Relaxed crystal structures

MgSiO3 (Pbca), relaxed in r2SCAN:
{"group": "Pbca", "cell": {"a": 5.175, "b": 18.239, "c": 8.81}, "sites": [["Mg", "8c", 0.1358, 0.1241, 0.1543], ["Mg", "8c", 0.1428, 0.1233, 0.5127], ["Si", "8c", 0.0497, 0.7284, 0.6582], ["Si", "8c", 0.2006, 0.0265, 0.8373], ["O", "8c", 0.0327, 0.6833, 0.1597], ["O", "8c", 0.0412, 0.6889, 0.4973], ["O", "8c", 0.1059, 0.5525, 0.694], ["O", "8c", 0.1675, 0.1969, 0.7214], ["O", "8c", 0.1882, 0.5674, 0.9827], ["O", "8c", 0.1988, 0.5623, 0.3401]]}

CaSiO3 (Cmcm), relaxed in r2SCAN:
{"group": "Cmcm", "cell": {"a": 11.848, "b": 6.809, "c": 9.828}, "sites": [["Ca", "4a", 0, 0, 0], ["Ca", "8e", 0.3271, 0, 0], ["Si", "4c", 0, 0.5954, 0.25], ["Si", "8g", 0.1294, 0.2057, 0.25], ["O", "4c", 0, 0.1106, 0.25], ["O", "8g", 0.1122, 0.4482, 0.25], ["O", "8f", 0, 0.6962, 0.1033], ["O", "16h", 0.1807, 0.1538, 0.1053]]}

MgSiO3 (Pbcn), relaxed in r2SCAN:
{"group": "Pbcn", "cell": {"a": 9.263, "b": 8.726, "c": 5.317}, "sites": [["Mg", "4c", 0, 0.0962, 0.75], ["Mg", "4c", 0, 0.2629, 0.25], ["Si", "8d", 0.2922, 0.0912, 0.0663], ["O", "8d", 0.1181, 0.0939, 0.0783], ["O", "8d", 0.3769, 0.2498, 0.0696], ["O", "8d", 0.3496, 0.9753, 0.2901]]}
